Relaxed structures from a DFT study of Si(nPr)(OMe)3 adsorbed on bare Cu(111)

They can include metastable forms and reference structures, such as a clean host or a free molecule. Learned potentials proposed many of the starting structures, and made any amorphous part.

A slab (C6Cu108H16O3Si), relaxed in r2SCAN+rVV10 with the first 54 atoms held:
134
Lattice="13.0813 0 0 -6.5407 11.3288 0 0 0 30" pbc="T T F"
Cu 2.907 0 5
Cu 7.267 0 5
Cu 11.628 0 5
Cu 0.727 1.259 5
Cu 5.087 1.259 5
Cu 9.448 1.259 5
Cu -1.454 2.518 5
Cu 2.907 2.518 5
Cu 7.267 2.518 5
Cu 0.727 3.776 5
Cu 5.087 3.776 5
Cu 9.448 3.776 5
Cu -1.454 5.035 5
Cu 2.907 5.035 5
Cu 7.267 5.035 5
Cu -3.634 6.294 5
Cu 0.727 6.294 5
Cu 5.087 6.294 5
Cu -1.454 7.553 5
Cu 2.907 7.553 5
Cu 7.267 7.553 5
Cu -3.634 8.811 5
Cu 0.727 8.811 5
Cu 5.087 8.811 5
Cu -5.814 10.07 5
Cu -1.454 10.07 5
Cu 2.907 10.07 5
Cu 1.454 0 7.056
Cu 5.814 0 7.056
Cu 10.174 0 7.056
Cu -0.727 1.259 7.056
Cu 3.634 1.259 7.056
Cu 7.994 1.259 7.056
Cu 1.454 2.518 7.056
Cu 5.814 2.518 7.056
Cu 10.174 2.518 7.056
Cu -0.727 3.776 7.056
Cu 3.634 3.776 7.056
Cu 7.994 3.776 7.056
Cu -2.907 5.035 7.056
Cu 1.454 5.035 7.056
Cu 5.814 5.035 7.056
Cu -0.727 6.294 7.056
Cu 3.634 6.294 7.056
Cu 7.994 6.294 7.056
Cu -2.907 7.553 7.056
Cu 1.454 7.553 7.056
Cu 5.814 7.553 7.056
Cu -5.087 8.811 7.056
Cu -0.727 8.811 7.056
Cu 3.634 8.811 7.056
Cu -2.907 10.07 7.056
Cu 1.454 10.07 7.056
Cu 5.814 10.07 7.056
Cu 2.173 1.243 9.091
Cu 6.535 1.244 9.099
Cu 10.891 1.242 9.09
Cu 0 2.516 9.121
Cu 4.359 2.506 9.09
Cu 8.713 2.498 9.091
Cu 2.161 3.766 9.117
Cu 6.537 3.761 9.097
Cu 10.9 3.775 9.12
Cu -0.013 5.013 9.149
Cu 4.359 5.021 9.091
Cu 8.711 5.022 9.09
Cu -2.179 6.271 9.117
Cu 2.174 6.283 9.091
Cu 6.533 6.281 9.099
Cu -0.007 7.542 9.091
Cu 4.353 7.538 9.1
Cu 8.711 7.546 9.089
Cu -2.191 8.803 9.092
Cu 2.172 8.797 9.101
Cu 6.53 8.799 9.099
Cu -4.372 10.059 9.097
Cu -0.009 10.057 9.1
Cu 4.349 10.053 9.098
Cu -2.187 11.316 9.1
Cu 2.171 11.31 9.098
Cu 6.528 11.313 9.091
Cu 0.721 1.214 11.117
Cu 5.083 1.236 11.139
Cu 9.428 1.232 11.134
Cu 2.919 2.482 11.103
Cu 7.252 2.494 11.142
Cu 11.602 2.472 11.112
Cu 9.41 3.747 11.114
Cu 5.08 3.757 11.133
Cu 2.917 5.033 11.113
Cu 7.25 5.015 11.138
Cu 0.734 6.308 11.119
Cu 5.08 6.277 11.143
Cu 9.411 6.287 11.103
Cu 2.903 7.541 11.146
Cu 7.25 7.538 11.139
Cu -1.461 7.559 11.116
Cu -3.646 8.796 11.134
Cu 0.718 8.802 11.145
Cu 5.074 8.792 11.143
Cu 7.255 10.046 11.142
Cu -1.465 10.055 11.143
Cu 2.896 10.051 11.145
Cu -3.643 11.304 11.139
Cu 0.716 11.308 11.143
Cu 5.074 11.297 11.133
Cu 0.728 3.748 11.226
Cu -1.479 5.02 11.227
O 0.784 3.81 13.465
O -1.49 5.042 13.465
H 2.818 3.48 13.554
H -2.866 6.575 13.568
H 10.653 2.311 13.818
H 12.195 1.498 13.856
H 1.81 2.08 13.999
H 9.576 4.963 13.974
C 1.916 3.164 14.084
C -2.651 5.635 14.082
H 1.685 6.404 14.377
H 0.126 7.251 14.436
C 11.388 1.867 14.503
Si -0.398 4.343 14.493
H 3.838 11.281 14.512
C 0.831 6.647 15.017
H 1.999 3.457 15.134
H -2.463 5.842 15.139
C 10.75 0.691 15.226
C -1.146 2.95 15.444
O 0.202 5.459 15.51
H 9.908 1.019 15.841
H 11.471 0.196 15.881
H 1.176 7.222 15.875
H -0.398 2.524 16.122
H 11.136 3.332 16.09

A slab (C6Cu108H16O3Si), relaxed in r2SCAN+rVV10 with the first 54 atoms held:
134
Lattice="13.0813 0 0 -6.5407 11.3288 0 0 0 30" pbc="T T F"
Cu 2.907 0 5
Cu 7.267 0 5
Cu 11.628 0 5
Cu 0.727 1.259 5
Cu 5.087 1.259 5
Cu 9.448 1.259 5
Cu -1.454 2.518 5
Cu 2.907 2.518 5
Cu 7.267 2.518 5
Cu 0.727 3.776 5
Cu 5.087 3.776 5
Cu 9.448 3.776 5
Cu -1.454 5.035 5
Cu 2.907 5.035 5
Cu 7.267 5.035 5
Cu -3.634 6.294 5
Cu 0.727 6.294 5
Cu 5.087 6.294 5
Cu -1.454 7.553 5
Cu 2.907 7.553 5
Cu 7.267 7.553 5
Cu -3.634 8.811 5
Cu 0.727 8.811 5
Cu 5.087 8.811 5
Cu -5.814 10.07 5
Cu -1.454 10.07 5
Cu 2.907 10.07 5
Cu 1.454 0 7.056
Cu 5.814 0 7.056
Cu 10.174 0 7.056
Cu -0.727 1.259 7.056
Cu 3.634 1.259 7.056
Cu 7.994 1.259 7.056
Cu 1.454 2.518 7.056
Cu 5.814 2.518 7.056
Cu 10.174 2.518 7.056
Cu -0.727 3.776 7.056
Cu 3.634 3.776 7.056
Cu 7.994 3.776 7.056
Cu -2.907 5.035 7.056
Cu 1.454 5.035 7.056
Cu 5.814 5.035 7.056
Cu -0.727 6.294 7.056
Cu 3.634 6.294 7.056
Cu 7.994 6.294 7.056
Cu -2.907 7.553 7.056
Cu 1.454 7.553 7.056
Cu 5.814 7.553 7.056
Cu -5.087 8.811 7.056
Cu -0.727 8.811 7.056
Cu 3.634 8.811 7.056
Cu -2.907 10.07 7.056
Cu 1.454 10.07 7.056
Cu 5.814 10.07 7.056
Cu 2.173 1.244 9.098
Cu 6.532 1.243 9.093
Cu 10.892 1.243 9.092
Cu -0.002 2.506 9.09
Cu 4.353 2.496 9.09
Cu 8.72 2.516 9.125
Cu 2.177 3.761 9.096
Cu 6.54 3.772 9.121
Cu 10.881 3.766 9.117
Cu 0 5.021 9.09
Cu 4.352 5.022 9.09
Cu 8.707 5.011 9.148
Cu -2.184 6.283 9.087
Cu 2.174 6.282 9.098
Cu 6.542 6.271 9.118
Cu -0.005 7.539 9.098
Cu 4.351 7.546 9.09
Cu 8.713 7.544 9.09
Cu -2.187 8.799 9.098
Cu 2.171 8.8 9.099
Cu 6.53 8.802 9.094
Cu -4.37 10.058 9.099
Cu -0.009 10.056 9.099
Cu 4.35 10.059 9.098
Cu -2.188 11.312 9.099
Cu 2.168 11.314 9.094
Cu 6.532 11.317 9.099
Cu 0.722 1.236 11.139
Cu 5.071 1.234 11.141
Cu 9.441 1.216 11.124
Cu 2.891 2.494 11.141
Cu 7.242 2.472 11.123
Cu 11.639 2.481 11.106
Cu 5.047 3.744 11.107
Cu 0.72 3.757 11.132
Cu -1.441 5.032 11.11
Cu 2.888 5.015 11.134
Cu -3.624 6.306 11.107
Cu 0.721 6.277 11.142
Cu 5.05 6.29 11.105
Cu -1.456 7.541 11.14
Cu 2.89 7.538 11.138
Cu 7.26 7.556 11.123
Cu -3.64 8.805 11.136
Cu 0.715 8.793 11.141
Cu 5.075 8.795 11.137
Cu 2.895 10.047 11.141
Cu -1.463 10.052 11.142
Cu 7.255 10.056 11.141
Cu -3.644 11.31 11.14
Cu 0.714 11.303 11.141
Cu 5.078 11.304 11.14
Cu 9.452 3.751 11.233
Cu 7.239 5.022 11.225
O 7.171 4.928 13.447
O 9.492 3.795 13.485
H 10.994 2.402 13.657
H 5.616 6.279 13.694
H 5.171 4.557 13.79
H -3.027 6.649 13.792
H 7.772 7.693 13.78
H -1.559 4.088 13.87
H -3.287 9.147 13.967
C 10.728 3.369 14.09
C 5.925 5.298 14.066
Si 8.551 4.845 14.358
C -3.729 6.486 14.624
C 8.385 7.676 14.692
C -3.964 9.004 14.816
H -4.659 9.845 14.827
H 8.057 2.179 15.18
H 10.605 3.263 15.171
H 6.031 5.335 15.153
H -3.115 6.442 15.531
H 7.689 7.551 15.529
H 6.534 2.932 15.697
H -3.364 9.04 15.729
O 8.204 4.173 15.801
C 7.608 2.877 15.893
H 7.766 2.508 16.905

A slab (C6Cu108H16O3Si), relaxed in r2SCAN+rVV10 with the first 54 atoms held:
134
Lattice="13.0813 0 0 -6.5407 11.3288 0 0 0 30" pbc="T T F"
Cu 2.907 0 5
Cu 7.267 0 5
Cu 11.628 0 5
Cu 0.727 1.259 5
Cu 5.087 1.259 5
Cu 9.448 1.259 5
Cu -1.454 2.518 5
Cu 2.907 2.518 5
Cu 7.267 2.518 5
Cu 0.727 3.776 5
Cu 5.087 3.776 5
Cu 9.448 3.776 5
Cu -1.454 5.035 5
Cu 2.907 5.035 5
Cu 7.267 5.035 5
Cu -3.634 6.294 5
Cu 0.727 6.294 5
Cu 5.087 6.294 5
Cu -1.454 7.553 5
Cu 2.907 7.553 5
Cu 7.267 7.553 5
Cu -3.634 8.811 5
Cu 0.727 8.811 5
Cu 5.087 8.811 5
Cu -5.814 10.07 5
Cu -1.454 10.07 5
Cu 2.907 10.07 5
Cu 1.454 0 7.056
Cu 5.814 0 7.056
Cu 10.174 0 7.056
Cu -0.727 1.259 7.056
Cu 3.634 1.259 7.056
Cu 7.994 1.259 7.056
Cu 1.454 2.518 7.056
Cu 5.814 2.518 7.056
Cu 10.174 2.518 7.056
Cu -0.727 3.776 7.056
Cu 3.634 3.776 7.056
Cu 7.994 3.776 7.056
Cu -2.907 5.035 7.056
Cu 1.454 5.035 7.056
Cu 5.814 5.035 7.056
Cu -0.727 6.294 7.056
Cu 3.634 6.294 7.056
Cu 7.994 6.294 7.056
Cu -2.907 7.553 7.056
Cu 1.454 7.553 7.056
Cu 5.814 7.553 7.056
Cu -5.087 8.811 7.056
Cu -0.727 8.811 7.056
Cu 3.634 8.811 7.056
Cu -2.907 10.07 7.056
Cu 1.454 10.07 7.056
Cu 5.814 10.07 7.056
Cu 2.172 1.248 9.098
Cu 6.531 1.245 9.098
Cu 10.889 1.24 9.088
Cu -0.005 2.503 9.092
Cu 4.353 2.506 9.098
Cu 8.71 2.496 9.088
Cu 2.175 3.765 9.095
Cu 6.535 3.762 9.099
Cu 10.897 3.773 9.115
Cu -0.022 5.02 9.121
Cu 4.358 5.022 9.098
Cu 8.712 5.023 9.091
Cu 2.177 6.281 9.089
Cu 6.534 6.281 9.1
Cu -0.021 7.541 9.117
Cu 4.357 7.539 9.098
Cu 8.712 7.541 9.094
Cu -2.184 8.785 9.12
Cu 2.178 8.796 9.09
Cu 6.534 8.799 9.1
Cu -4.369 10.061 9.095
Cu -0.007 10.059 9.09
Cu 4.353 10.055 9.098
Cu -2.193 11.32 9.089
Cu 2.172 11.31 9.095
Cu 6.533 11.315 9.099
Cu -2.177 6.281 9.152
Cu 0.718 1.235 11.141
Cu 5.075 1.245 11.139
Cu 9.433 1.233 11.131
Cu 2.9 2.494 11.14
Cu 7.25 2.493 11.142
Cu 11.62 2.467 11.104
Cu 0.73 3.742 11.127
Cu 9.406 3.742 11.102
Cu 5.077 3.756 11.139
Cu 2.906 5.014 11.133
Cu 7.246 5.012 11.143
Cu 0.744 6.275 11.108
Cu 5.077 6.274 11.14
Cu 9.399 6.276 11.122
Cu 2.904 7.536 11.136
Cu 7.247 7.536 11.144
Cu -3.663 8.8 11.125
Cu 0.74 8.811 11.11
Cu 5.076 8.791 11.14
Cu -1.464 10.079 11.107
Cu 2.901 10.052 11.143
Cu 7.253 10.053 11.142
Cu -3.647 11.311 11.138
Cu 0.719 11.315 11.137
Cu 5.075 11.302 11.138
Cu -1.467 4.997 11.224
Cu -1.457 7.551 11.233
O -1.664 4.994 13.448
O -1.377 7.56 13.492
H -1.362 2.958 13.722
H 10.025 3.502 13.746
H 0.971 4.019 13.735
H -1.744 9.574 13.689
H 1.342 6.501 13.79
H 3.297 4.913 13.939
H -0.033 9.116 13.854
C -2.039 3.747 14.062
C -1.06 8.828 14.098
Si -0.991 6.201 14.358
C 0.825 5.987 14.615
C 1.294 4.526 14.656
H 3.127 3.363 14.763
C 2.805 4.407 14.777
H -1.998 3.827 15.15
H -1.185 8.773 15.183
H 9.379 5.756 15.299
H 0.808 3.995 15.483
H 1.124 6.509 15.531
H -3.408 7.484 15.57
H 3.166 4.867 15.7
O -1.736 6.262 15.806
C -3.145 6.477 15.905
H -3.428 6.361 16.949

A slab (C6Cu108H16O3Si), relaxed in r2SCAN+rVV10 with the first 54 atoms held:
134
Lattice="13.0813 0 0 -6.5407 11.3288 0 0 0 30" pbc="T T F"
Cu 2.907 0 5
Cu 7.267 0 5
Cu 11.628 0 5
Cu 0.727 1.259 5
Cu 5.087 1.259 5
Cu 9.448 1.259 5
Cu -1.454 2.518 5
Cu 2.907 2.518 5
Cu 7.267 2.518 5
Cu 0.727 3.776 5
Cu 5.087 3.776 5
Cu 9.448 3.776 5
Cu -1.454 5.035 5
Cu 2.907 5.035 5
Cu 7.267 5.035 5
Cu -3.634 6.294 5
Cu 0.727 6.294 5
Cu 5.087 6.294 5
Cu -1.454 7.553 5
Cu 2.907 7.553 5
Cu 7.267 7.553 5
Cu -3.634 8.811 5
Cu 0.727 8.811 5
Cu 5.087 8.811 5
Cu -5.814 10.07 5
Cu -1.454 10.07 5
Cu 2.907 10.07 5
Cu 1.454 0 7.056
Cu 5.814 0 7.056
Cu 10.174 0 7.056
Cu -0.727 1.259 7.056
Cu 3.634 1.259 7.056
Cu 7.994 1.259 7.056
Cu 1.454 2.518 7.056
Cu 5.814 2.518 7.056
Cu 10.174 2.518 7.056
Cu -0.727 3.776 7.056
Cu 3.634 3.776 7.056
Cu 7.994 3.776 7.056
Cu -2.907 5.035 7.056
Cu 1.454 5.035 7.056
Cu 5.814 5.035 7.056
Cu -0.727 6.294 7.056
Cu 3.634 6.294 7.056
Cu 7.994 6.294 7.056
Cu -2.907 7.553 7.056
Cu 1.454 7.553 7.056
Cu 5.814 7.553 7.056
Cu -5.087 8.811 7.056
Cu -0.727 8.811 7.056
Cu 3.634 8.811 7.056
Cu -2.907 10.07 7.056
Cu 1.454 10.07 7.056
Cu 5.814 10.07 7.056
Cu 2.173 1.246 9.096
Cu 6.533 1.243 9.099
Cu 10.899 1.256 9.126
Cu -0.019 2.504 9.124
Cu 4.356 2.504 9.098
Cu 8.711 2.502 9.096
Cu 2.174 3.762 9.096
Cu 6.533 3.763 9.099
Cu 10.9 3.753 9.12
Cu -0.004 5.024 9.094
Cu 4.355 5.019 9.096
Cu 8.713 5.024 9.093
Cu -2.189 6.283 9.093
Cu 2.173 6.28 9.097
Cu 6.531 6.28 9.096
Cu -0.008 7.541 9.098
Cu 4.35 7.536 9.096
Cu 8.712 7.543 9.095
Cu -2.186 8.799 9.098
Cu 2.172 8.796 9.099
Cu 6.531 8.797 9.096
Cu -4.365 10.058 9.097
Cu -0.007 10.056 9.1
Cu 4.35 10.058 9.097
Cu -2.186 11.316 9.098
Cu 2.173 11.313 9.097
Cu 6.531 11.315 9.1
Cu 0.726 1.232 11.131
Cu 5.076 1.238 11.14
Cu 9.424 1.232 11.131
Cu 2.9 2.497 11.133
Cu 7.249 2.496 11.136
Cu 0.723 3.765 11.129
Cu 5.075 3.756 11.14
Cu 9.419 3.761 11.113
Cu -1.46 5.033 11.117
Cu 2.903 5.019 11.13
Cu 7.25 5.017 11.136
Cu 0.719 6.28 11.134
Cu 5.074 6.272 11.138
Cu 9.435 6.279 11.128
Cu -1.463 7.537 11.14
Cu 2.894 7.531 11.141
Cu 7.257 7.527 11.13
Cu -3.641 8.79 11.135
Cu 0.715 8.791 11.141
Cu 5.07 8.782 11.125
Cu -1.464 10.05 11.139
Cu 2.891 10.046 11.137
Cu 7.263 10.043 11.124
Cu -3.639 11.307 11.137
Cu 0.712 11.306 11.139
Cu 5.073 11.297 11.134
Cu 11.621 2.496 11.252
H 9.532 3.482 13.43
H 0.731 0.748 13.615
H 0.724 4.478 13.565
H 7.189 9.439 13.585
H 5.111 10.916 13.553
O 11.392 2.673 13.783
H -2.308 4.662 13.922
H 1.969 3.285 14.005
C 10.391 3.65 14.09
H 5.763 8.627 14.239
C 1.271 4.029 14.408
C 6.455 9.457 14.402
C 5.735 10.795 14.454
C 0.161 0.652 14.553
H 1.842 4.817 14.901
Si -0.656 2.24 15.011
H 10.049 3.546 15.123
H 0.911 0.456 15.331
O 0.38 3.458 15.348
H 7.003 9.272 15.33
H 5.037 10.806 15.297
O 11.563 2.027 16.373
H -1.935 3.829 17.328
C -1.493 2.849 17.53
H -0.472 3 17.885
H 11.006 2.352 18.305

The free adsorbate (C6H16O3Si), relaxed in r2SCAN+rVV10:
26
C6H16O3Si
Si 0.314 0.59 -0.193
C -1.634 -3.068 0.604
C -1.015 -1.913 -0.173
C -0.442 -0.821 0.739
H -2.034 -3.833 -0.064
H -0.893 -3.542 1.252
H -2.449 -2.717 1.24
H -0.224 -2.292 -0.829
H -1.764 -1.475 -0.841
H -1.226 -0.432 1.399
H 0.312 -1.249 1.411
C -1.937 1.905 -0.734
O -0.738 1.319 -1.209
H -1.758 2.553 0.131
H -2.666 1.139 -0.45
H -2.363 2.506 -1.538
C 1.516 2.849 0.584
O 0.869 1.634 0.939
H 1.797 3.364 1.503
H 2.417 2.66 -0.007
H 0.852 3.496 0.004
C 2.655 -0.561 -0.728
O 1.507 0.119 -1.205
H 3.093 -0.057 0.141
H 2.416 -1.592 -0.448
H 3.395 -0.582 -1.528

A slab (C6Cu108H16O3Si), relaxed in rev-vdW-DF2 with the first 54 atoms held:
134
Lattice="13.2553 0 0 -6.6277 11.4794 0 0 0 30.399" pbc="T T F"
Cu 2.946 0 5.066
Cu 7.364 0 5.066
Cu 11.783 0 5.066
Cu 0.737 1.276 5.066
Cu 5.155 1.276 5.066
Cu 9.574 1.276 5.066
Cu -1.473 2.551 5.066
Cu 2.946 2.551 5.066
Cu 7.364 2.551 5.066
Cu 0.737 3.826 5.066
Cu 5.155 3.826 5.066
Cu 9.574 3.826 5.066
Cu -1.473 5.102 5.066
Cu 2.946 5.102 5.066
Cu 7.364 5.102 5.066
Cu -3.682 6.378 5.066
Cu 0.737 6.378 5.066
Cu 5.155 6.378 5.066
Cu -1.473 7.654 5.066
Cu 2.946 7.654 5.066
Cu 7.364 7.654 5.066
Cu -3.682 8.928 5.066
Cu 0.737 8.928 5.066
Cu 5.155 8.928 5.066
Cu -5.891 10.204 5.066
Cu -1.473 10.204 5.066
Cu 2.946 10.204 5.066
Cu 1.473 0 7.15
Cu 5.891 0 7.15
Cu 10.309 0 7.15
Cu -0.737 1.276 7.15
Cu 3.682 1.276 7.15
Cu 8.1 1.276 7.15
Cu 1.473 2.551 7.15
Cu 5.891 2.551 7.15
Cu 10.309 2.551 7.15
Cu -0.737 3.826 7.15
Cu 3.682 3.826 7.15
Cu 8.1 3.826 7.15
Cu -2.946 5.102 7.15
Cu 1.473 5.102 7.15
Cu 5.891 5.102 7.15
Cu -0.737 6.378 7.15
Cu 3.682 6.378 7.15
Cu 8.1 6.378 7.15
Cu -2.946 7.654 7.15
Cu 1.473 7.654 7.15
Cu 5.891 7.654 7.15
Cu -5.155 8.928 7.15
Cu -0.737 8.928 7.15
Cu 3.682 8.928 7.15
Cu -2.946 10.204 7.15
Cu 1.473 10.204 7.15
Cu 5.891 10.204 7.15
Cu 2.199 1.255 9.209
Cu 6.619 1.256 9.219
Cu 11.034 1.254 9.209
Cu -0.003 2.544 9.238
Cu 4.415 2.534 9.208
Cu 8.827 2.528 9.211
Cu 2.187 3.812 9.234
Cu 6.621 3.807 9.217
Cu 11.042 3.82 9.238
Cu 4.413 5.084 9.211
Cu 8.824 5.083 9.209
Cu -2.21 6.351 9.234
Cu 2.201 6.362 9.211
Cu 6.617 6.361 9.219
Cu -0.009 7.638 9.211
Cu 4.409 7.634 9.22
Cu 8.825 7.642 9.208
Cu -2.222 8.915 9.212
Cu 2.199 8.91 9.22
Cu 6.615 8.912 9.219
Cu -4.432 10.188 9.217
Cu -0.011 10.186 9.219
Cu 4.405 10.183 9.218
Cu -2.219 11.462 9.219
Cu 2.197 11.457 9.218
Cu 6.613 11.46 9.211
Cu -0.015 5.076 9.265
Cu 2.951 2.511 11.249
Cu 9.535 6.362 11.249
Cu 0.725 1.226 11.267
Cu 5.145 1.246 11.288
Cu 9.551 1.243 11.284
Cu 7.345 2.522 11.292
Cu 11.754 2.501 11.259
Cu 5.143 3.8 11.284
Cu 9.536 3.792 11.266
Cu 2.948 5.09 11.265
Cu 7.344 5.075 11.288
Cu 0.738 6.38 11.269
Cu 5.143 6.353 11.292
Cu -1.485 7.649 11.265
Cu 2.937 7.633 11.295
Cu 7.343 7.63 11.288
Cu -3.699 8.905 11.284
Cu 0.723 8.911 11.295
Cu 5.138 8.902 11.292
Cu -1.489 10.182 11.292
Cu 2.93 10.178 11.295
Cu 7.348 10.173 11.292
Cu -3.696 11.448 11.288
Cu 5.138 11.444 11.284
Cu 0.722 11.452 11.292
Cu 0.73 3.792 11.371
Cu -1.5 5.079 11.372
H 2.792 3.392 13.746
O 0.767 3.828 13.703
O -1.495 5.119 13.701
H -2.895 6.646 13.747
H 12.228 1.519 14.113
H 10.711 2.403 14.09
H 1.722 2.055 14.279
C 1.884 3.143 14.317
H 9.743 5.04 14.256
C -2.656 5.731 14.31
Si -0.417 4.382 14.737
H 1.745 6.424 14.702
H 0.188 7.303 14.731
H 10.336 0.058 14.823
C 11.443 1.933 14.773
C 0.87 6.671 15.325
H 2.019 3.47 15.36
H -2.453 6.001 15.359
C 10.764 0.79 15.525
C -1.203 3.002 15.697
O 0.206 5.481 15.781
H 11.481 0.262 16.172
H 9.949 1.167 16.162
H 1.201 7.229 16.209
H -0.452 2.549 16.367
H 11.276 3.421 16.362

A slab (C6Cu108H16O3Si), relaxed in vdW-DF2 with the first 54 atoms held:
134
Lattice="13.7917 0 0 -6.8958 11.9439 0 0 0 31.629" pbc="T T F"
Cu 3.065 0 5.271
Cu 7.662 0 5.271
Cu 12.259 0 5.271
Cu 0.766 1.327 5.271
Cu 5.363 1.327 5.271
Cu 9.961 1.327 5.271
Cu -1.533 2.655 5.271
Cu 3.065 2.655 5.271
Cu 7.662 2.655 5.271
Cu 0.767 3.981 5.271
Cu 5.363 3.981 5.271
Cu 9.961 3.981 5.271
Cu -1.533 5.308 5.271
Cu 3.065 5.308 5.271
Cu 7.662 5.308 5.271
Cu -3.831 6.636 5.271
Cu 0.766 6.636 5.271
Cu 5.363 6.636 5.271
Cu -1.533 7.963 5.271
Cu 3.065 7.963 5.271
Cu 7.662 7.963 5.271
Cu -3.831 9.289 5.271
Cu 0.767 9.289 5.271
Cu 5.363 9.289 5.271
Cu -6.13 10.617 5.271
Cu -1.533 10.617 5.271
Cu 3.065 10.617 5.271
Cu 1.533 0 7.439
Cu 6.13 0 7.439
Cu 10.726 0 7.439
Cu -0.766 1.327 7.439
Cu 3.831 1.327 7.439
Cu 8.428 1.327 7.439
Cu 1.533 2.655 7.439
Cu 6.13 2.655 7.439
Cu 10.726 2.655 7.439
Cu -0.766 3.981 7.439
Cu 3.831 3.981 7.439
Cu 8.428 3.981 7.439
Cu -3.065 5.308 7.439
Cu 1.533 5.308 7.439
Cu 6.13 5.308 7.439
Cu -0.767 6.636 7.439
Cu 3.831 6.636 7.439
Cu 8.428 6.636 7.439
Cu -3.065 7.963 7.439
Cu 1.533 7.963 7.439
Cu 6.13 7.963 7.439
Cu -5.363 9.289 7.439
Cu -0.767 9.289 7.439
Cu 3.831 9.289 7.439
Cu -3.065 10.617 7.439
Cu 1.533 10.617 7.439
Cu 6.13 10.617 7.439
Cu 2.283 1.297 9.578
Cu 6.882 1.298 9.589
Cu 11.475 1.295 9.579
Cu -0.01 2.635 9.603
Cu 4.588 2.628 9.578
Cu 9.179 2.622 9.583
Cu 2.273 3.958 9.6
Cu 6.883 3.952 9.588
Cu 11.482 3.963 9.604
Cu -0.019 5.274 9.627
Cu 4.585 5.28 9.583
Cu 9.176 5.279 9.579
Cu -2.306 6.601 9.599
Cu 2.285 6.61 9.582
Cu 6.88 6.608 9.589
Cu -0.014 7.937 9.581
Cu 4.582 7.934 9.591
Cu 9.176 7.941 9.579
Cu -2.317 9.266 9.582
Cu 2.283 9.262 9.592
Cu 6.878 9.262 9.589
Cu -4.616 10.591 9.587
Cu -0.016 10.589 9.59
Cu 4.579 10.586 9.59
Cu -2.314 11.917 9.588
Cu 2.281 11.912 9.59
Cu 6.875 11.913 9.581
Cu 0.745 1.266 11.726
Cu 5.345 1.284 11.749
Cu 9.931 1.281 11.747
Cu 3.059 2.603 11.709
Cu 12.224 2.592 11.717
Cu 5.342 3.941 11.747
Cu 9.921 3.935 11.733
Cu 3.054 5.278 11.731
Cu 0.758 6.619 11.734
Cu 9.919 6.603 11.709
Cu -1.553 7.941 11.724
Cu 7.635 7.924 11.749
Cu -3.856 9.251 11.745
Cu -3.854 11.9 11.749
Cu 5.339 11.896 11.748
Cu 7.637 2.611 11.753
Cu 0.747 3.934 11.808
Cu -1.562 5.269 11.807
Cu 7.636 5.266 11.751
Cu 5.343 6.595 11.753
Cu 3.046 7.926 11.758
Cu 5.339 9.248 11.754
Cu 0.744 9.255 11.757
Cu -1.557 10.579 11.752
Cu 3.042 10.576 11.758
Cu 7.638 10.572 11.753
Cu 0.743 11.902 11.754
H 2.705 3.306 14.383
O 0.73 3.938 14.445
O -1.477 5.35 14.448
H -2.855 6.899 14.389
H 12.526 1.698 14.79
H 11.058 2.646 14.826
H 1.564 2.092 15.01
C 1.828 3.153 15.013
H 10.294 5.367 15.027
C -2.636 6.039 15.021
H 10.597 0.298 15.522
C 11.781 2.131 15.469
Si -0.447 4.528 15.476
H 1.847 6.466 15.596
H 0.356 7.437 15.63
H 2.056 3.479 16.03
H -2.422 6.382 16.036
C 11.066 0.994 16.223
C 0.979 6.743 16.201
C -1.323 3.159 16.408
O 0.217 5.561 16.584
H 11.771 0.429 16.84
H 10.287 1.39 16.88
H -0.601 2.649 17.058
H -2.065 3.604 17.084
H 1.313 7.223 17.119
